Relaxed surfaces of Bi2Se3 (C2/m)

Miller indices refer to the conventional cell with roughly a = 14.7 Å, b = 4.0 Å, c = 9.2 Å, beta = 93.3°. A slab's termination, or an adsorbate's site, needn't be the most stable one. Unless it was free, the lattice is the bulk crystal's, which may come from another functional.

A (001) slab (4 Bi and 6 Se atoms), relaxed in r2SCAN+rVV10:
10
Lattice="4.0441 0 0 -2.022 7.4617 0 0 0 21.3437" pbc="T T F"
Se 0 7.043 7.184
Se 0 3.047 7.256
Bi 0 0.719 8.658
Bi 2.022 4.373 8.79
Se 2.022 2.395 10.648
Se 0 5.699 10.696
Bi 0 3.721 12.554
Bi 2.022 7.376 12.686
Se 2.022 5.047 14.088
Se 2.022 1.052 14.159

A (001) slab with CO added as an adsorbate (8 Bi, 1 C, 1 O and 12 Se atoms), relaxed in r2SCAN+rVV10 with the first 12 atoms held:
22
Lattice="2.022 7.4617 0 -8.0881 0 0 0 0 21.3437" pbc="T T F"
Se -4.044 7.043 5.934
Se 0 7.043 5.934
Se -4.044 3.047 6.006
Se 0 3.047 6.006
Bi -4.044 0.719 7.408
Bi 0 0.719 7.408
Bi -6.066 4.373 7.54
Bi -2.022 4.373 7.54
Se -6.066 2.395 9.398
Se -2.022 2.395 9.398
Se -4.044 5.699 9.446
Se 0 5.699 9.446
Bi -4.044 3.718 11.3
Bi 0 3.725 11.314
Bi -6.065 7.377 11.419
Bi -2.023 7.368 11.41
Se -6.062 5.056 12.829
Se -2.026 5.054 12.828
Se -6.058 1.045 12.889
Se -2.03 1.041 12.89
O -0.007 3.061 15.084
C 0.04 2.396 15.994

A (001) slab (4 Bi and 6 Se atoms), relaxed in RPBE:
10
Lattice="4.0441 0 0 -2.022 7.4617 0 0 0 21.4189" pbc="T T F"
Se 0 7.059 6.999
Se 0 3.172 7.146
Bi 0 0.77 8.492
Bi 2.022 4.409 8.817
Se 2.022 2.346 10.633
Se 0 5.749 10.785
Bi 0 3.685 12.602
Bi 2.022 7.324 12.926
Se 2.022 4.922 14.273
Se 2.022 1.035 14.42

A (001) slab with H added as an adsorbate (8 Bi, 1 H and 12 Se atoms), relaxed in RPBE with the first 12 atoms held:
21
Lattice="2.022 7.4617 0 -8.0881 0 0 0 0 21.4189" pbc="T T F"
Se -4.044 7.059 5.749
Se 0 7.059 5.749
Se -4.044 3.172 5.896
Se 0 3.172 5.896
Bi -4.044 0.77 7.242
Bi 0 0.77 7.242
Bi -6.066 4.409 7.567
Bi -2.022 4.409 7.567
Se -6.066 2.346 9.383
Se -2.022 2.346 9.383
Se -4.044 5.749 9.535
Se 0 5.749 9.535
Bi -4.013 3.616 11.331
Bi -0.025 3.554 11.307
Bi -6.117 7.204 11.507
Bi -1.971 7.219 11.548
Se -2.007 0.994 13.022
Se -6.078 4.795 12.958
Se -2.011 4.869 12.989
Se -6.081 0.795 13.353
H -4.073 7.04 14.21

A (001) slab (8 Bi and 12 Se atoms), relaxed in r2SCAN+rVV10:
20
Lattice="4.0441 0 0 -2.022 7.4617 0 0 0 30.8797" pbc="T T F"
Se -0.001 7.038 7.177
Se -0.001 3.041 7.272
Bi -0.001 0.699 8.654
Bi 2.021 4.36 8.809
Se 2.022 2.379 10.661
Se 0 5.665 10.732
Bi 0 3.653 12.588
Bi 2.022 7.303 12.655
Se 2.022 1.092 14.063
Se 2.022 5.001 14.128
Se 0 2.461 16.751
Se 0 6.37 16.817
Bi 0 0.159 18.225
Bi 2.022 3.809 18.292
Se 2.022 1.796 20.148
Se 0 5.082 20.219
Bi 0.001 3.102 22.071
Bi 2.023 6.763 22.225
Se 2.023 4.421 23.607
Se 2.023 0.424 23.703

A (10-1) slab (12 Bi and 18 Se atoms), relaxed in r2SCAN+rVV10 with the first 12 atoms held:
30
Lattice="4.0441 0 0 0 17.1803 0 0 0 27.4055" pbc="T T F"
Se 2.022 13.753 11.372
Se 2.022 8.194 11.892
Bi 0 15.722 11.915
Se 2.022 0.665 12.835
Se 0 10.819 13.385
Bi 0 3.108 13.538
Bi 2.022 12.632 13.868
Se 2.022 4.921 14.021
Se 0 15.075 14.571
Bi 2.022 0.019 15.49
Se 0 7.546 15.513
Se 0 1.988 16.034
Se 0 2.75 7.298
Bi 2.022 4.721 7.969
Se 0 6.806 8.71
Se 2.022 16.963 9.141
Bi 2.022 9.378 9.374
Bi 0 1.558 9.718
Se 0 11.13 9.747
Se 2.022 4.039 10.546
Bi 0 6.255 11.392
Bi 2.022 9.486 16.014
Se 0 11.702 16.859
Se 2.022 4.61 17.658
Bi 2.022 14.182 17.688
Bi 0 6.362 18.031
Se 0 15.958 18.264
Se 2.022 8.934 18.696
Bi 0 11.02 19.437
Se 2.022 12.991 20.107
